Relaxed structures from a DFT study of atomic Br adsorbed on Mo(321)

They can include metastable forms and reference structures, such as a clean host or a free molecule. Learned potentials proposed many of the starting structures, and made any amorphous part.

A slab (BrMo66), relaxed in rev-vdW-DF2 with the first 30 atoms held:
67
Lattice="9.9571 0 0 -1.9914 11.1768 0 0 0 22.5" pbc="T T F"
Mo 0 0 6
Mo 7.966 1.863 6
Mo 5.974 3.726 6
Mo 3.983 5.588 6
Mo 1.991 7.451 6
Mo 0 9.314 6
Mo 2.987 0.532 6.841
Mo 0.996 2.395 6.841
Mo 8.961 4.258 6.841
Mo 6.97 6.121 6.841
Mo 4.978 7.983 6.841
Mo 2.987 9.846 6.841
Mo 5.974 1.065 7.683
Mo 3.983 2.927 7.683
Mo 1.991 4.79 7.683
Mo 0 6.653 7.683
Mo 7.966 8.516 7.683
Mo 5.974 10.379 7.683
Mo 8.961 1.597 8.525
Mo 6.97 3.46 8.525
Mo 4.978 5.322 8.525
Mo 2.987 7.185 8.525
Mo 0.996 9.048 8.525
Mo -0.996 10.911 8.525
Mo 3.983 0.266 9.366
Mo 1.991 2.129 9.366
Mo 0 3.992 9.366
Mo 7.966 5.854 9.366
Mo 5.974 7.717 9.366
Mo 3.983 9.58 9.366
Mo 6.991 0.791 10.215
Mo 5.002 2.655 10.218
Mo 3.011 4.516 10.222
Mo 1.016 6.378 10.224
Mo -0.972 8.236 10.218
Mo 6.992 10.107 10.211
Mo 0.042 1.31 11.064
Mo 8.008 3.171 11.073
Mo 6.011 5.025 11.065
Mo 4.024 6.891 11.074
Mo 2.031 8.753 11.071
Mo 0.04 10.616 11.067
Mo 3.029 1.839 11.906
Mo 1.039 3.711 11.905
Mo -0.965 5.572 11.922
Mo 6.993 7.434 11.898
Mo 5.018 9.299 11.899
Mo 3.025 11.156 11.899
Mo 7.992 0.515 12.771
Mo 6.009 2.388 12.771
Mo 4.008 4.242 12.774
Mo 2.03 6.105 12.78
Mo 0.013 7.952 12.788
Mo 8.003 9.831 12.759
Mo 0.976 1.083 13.481
Mo 8.956 2.902 13.471
Mo 6.952 4.797 13.503
Mo 4.96 6.689 13.47
Mo 2.953 8.548 13.486
Mo 0.967 10.387 13.478
Mo 3.977 1.566 14.216
Mo 1.975 3.442 14.229
Mo 0 5.242 14.241
Mo 5.962 9.037 14.226
Mo 3.953 10.887 14.218
Mo 7.902 7.272 14.253
Br 8.022 5.402 16.11

A slab (BrMo66), relaxed in rev-vdW-DF2 with the first 30 atoms held:
67
Lattice="9.9571 0 0 -1.9914 11.1768 0 0 0 22.5" pbc="T T F"
Mo 0 0 6
Mo 7.966 1.863 6
Mo 5.974 3.726 6
Mo 3.983 5.588 6
Mo 1.991 7.451 6
Mo 0 9.314 6
Mo 2.987 0.532 6.841
Mo 0.996 2.395 6.841
Mo 8.961 4.258 6.841
Mo 6.97 6.121 6.841
Mo 4.978 7.983 6.841
Mo 2.987 9.846 6.841
Mo 5.974 1.065 7.683
Mo 3.983 2.927 7.683
Mo 1.991 4.79 7.683
Mo 0 6.653 7.683
Mo 7.966 8.516 7.683
Mo 5.974 10.379 7.683
Mo 8.961 1.597 8.525
Mo 6.97 3.46 8.525
Mo 4.978 5.322 8.525
Mo 2.987 7.185 8.525
Mo 0.996 9.048 8.525
Mo -0.996 10.911 8.525
Mo 3.983 0.266 9.366
Mo 1.991 2.129 9.366
Mo 0 3.992 9.366
Mo 7.966 5.854 9.366
Mo 5.974 7.717 9.366
Mo 3.983 9.58 9.366
Mo 6.992 0.794 10.218
Mo 5.002 2.656 10.217
Mo 3.011 4.518 10.219
Mo 1.012 6.377 10.222
Mo -0.977 8.24 10.217
Mo 6.991 10.113 10.212
Mo 0.04 1.305 11.069
Mo 8.011 3.171 11.072
Mo 6.017 5.035 11.072
Mo 4.017 6.891 11.067
Mo 2.031 8.751 11.07
Mo 0.039 10.615 11.067
Mo 3.025 1.842 11.906
Mo 1.034 3.709 11.905
Mo -0.97 5.583 11.925
Mo 6.978 7.454 11.86
Mo 5.016 9.299 11.901
Mo 3.024 11.156 11.902
Mo 7.988 0.513 12.773
Mo 6.002 2.381 12.767
Mo 4.006 4.241 12.777
Mo 2.005 6.095 12.786
Mo 0.001 7.961 12.77
Mo 7.99 9.813 12.767
Mo 0.969 1.085 13.477
Mo 8.943 2.956 13.48
Mo 6.953 4.836 13.461
Mo 4.972 6.686 13.466
Mo 2.954 8.547 13.476
Mo 0.966 10.389 13.473
Mo 3.97 1.563 14.218
Mo 1.978 3.431 14.236
Mo 5.987 9.005 14.228
Mo 3.955 10.89 14.218
Mo 0.02 5.254 14.284
Mo 7.938 7.216 14.306
Br -0.853 6.382 16.469

A slab (BrMo66), relaxed in rev-vdW-DF2 with the first 30 atoms held:
67
Lattice="9.9571 0 0 -1.9914 11.1768 0 0 0 22.5" pbc="T T F"
Mo 0 0 6
Mo 7.966 1.863 6
Mo 5.974 3.726 6
Mo 3.983 5.588 6
Mo 1.991 7.451 6
Mo 0 9.314 6
Mo 2.987 0.532 6.841
Mo 0.996 2.395 6.841
Mo 8.961 4.258 6.841
Mo 6.97 6.121 6.841
Mo 4.978 7.983 6.841
Mo 2.987 9.846 6.841
Mo 5.974 1.065 7.683
Mo 3.983 2.927 7.683
Mo 1.991 4.79 7.683
Mo 0 6.653 7.683
Mo 7.966 8.516 7.683
Mo 5.974 10.379 7.683
Mo 8.961 1.597 8.525
Mo 6.97 3.46 8.525
Mo 4.978 5.322 8.525
Mo 2.987 7.185 8.525
Mo 0.996 9.048 8.525
Mo -0.996 10.911 8.525
Mo 3.983 0.266 9.366
Mo 1.991 2.129 9.366
Mo 0 3.992 9.366
Mo 7.966 5.854 9.366
Mo 5.974 7.717 9.366
Mo 3.983 9.58 9.366
Mo 6.991 0.789 10.215
Mo 5.003 2.651 10.219
Mo 3.011 4.512 10.216
Mo 1.021 6.379 10.215
Mo -0.973 8.24 10.213
Mo 6.992 10.107 10.223
Mo 0.029 1.311 11.05
Mo 8.012 3.162 11.073
Mo 6.014 5.032 11.068
Mo 4.023 6.89 11.068
Mo 2.026 8.767 11.073
Mo 0.04 10.616 11.081
Mo 3.024 1.834 11.903
Mo 1.039 3.705 11.91
Mo -0.954 5.566 11.903
Mo 7.01 7.426 11.902
Mo 5.011 9.287 11.9
Mo 3.02 11.163 11.921
Mo 7.983 9.831 12.749
Mo 7.988 0.515 12.774
Mo 6.029 2.403 12.769
Mo 4.015 4.223 12.779
Mo 2.031 6.104 12.767
Mo 0.029 7.974 12.774
Mo 0.96 1.104 13.481
Mo 8.952 2.948 13.488
Mo 6.944 4.823 13.487
Mo 4.955 6.66 13.483
Mo 2.967 8.546 13.485
Mo 0.986 10.332 13.539
Mo 3.971 1.575 14.208
Mo 1.963 3.522 14.243
Mo -0.019 5.303 14.225
Mo 7.945 7.159 14.224
Mo 5.957 9.013 14.211
Mo 3.997 10.898 14.227
Br 2.168 0.322 15.832

A slab (BrMo66), relaxed in rev-vdW-DF2 with the first 30 atoms held:
67
Lattice="9.9571 0 0 -1.9914 11.1768 0 0 0 22.5" pbc="T T F"
Mo 0 0 6
Mo 7.966 1.863 6
Mo 5.974 3.726 6
Mo 3.983 5.588 6
Mo 1.991 7.451 6
Mo 0 9.314 6
Mo 2.987 0.532 6.841
Mo 0.996 2.395 6.841
Mo 8.961 4.258 6.841
Mo 6.97 6.121 6.841
Mo 4.978 7.983 6.841
Mo 2.987 9.846 6.841
Mo 5.974 1.065 7.683
Mo 3.983 2.927 7.683
Mo 1.991 4.79 7.683
Mo 0 6.653 7.683
Mo 7.966 8.516 7.683
Mo 5.974 10.379 7.683
Mo 8.961 1.597 8.525
Mo 6.97 3.46 8.525
Mo 4.978 5.322 8.525
Mo 2.987 7.185 8.525
Mo 0.996 9.048 8.525
Mo -0.996 10.911 8.525
Mo 3.983 0.266 9.366
Mo 1.991 2.129 9.366
Mo 0 3.992 9.366
Mo 7.966 5.854 9.366
Mo 5.974 7.717 9.366
Mo 3.983 9.58 9.366
Mo 6.996 0.789 10.22
Mo 5.004 2.652 10.21
Mo 3.005 4.516 10.21
Mo 1.017 6.382 10.214
Mo -0.979 8.248 10.219
Mo 6.991 10.1 10.217
Mo 0.045 1.301 11.081
Mo 8.008 3.165 11.065
Mo 6.012 5.03 11.063
Mo 4.02 6.895 11.065
Mo 2.029 8.764 11.069
Mo 0.038 10.619 11.085
Mo 3.029 1.829 11.917
Mo 1.035 3.71 11.894
Mo -0.958 5.557 11.897
Mo 7.008 7.429 11.911
Mo 5.016 9.29 11.908
Mo 3.034 11.158 11.9
Mo 7.984 0.52 12.758
Mo 6 2.38 12.782
Mo 4.017 4.238 12.753
Mo 2.026 6.108 12.773
Mo 0.03 7.927 12.757
Mo 7.988 9.816 12.783
Mo 0.98 1.182 13.536
Mo 8.931 2.943 13.49
Mo 6.944 4.821 13.478
Mo 4.944 6.668 13.485
Mo 2.953 8.542 13.481
Mo 0.982 10.34 13.518
Mo 3.996 1.587 14.22
Mo 1.988 3.465 14.222
Mo -0.019 5.283 14.22
Mo 7.939 7.119 14.225
Mo 5.918 8.992 14.229
Mo 3.97 10.906 14.221
Br -0.985 10.475 15.358
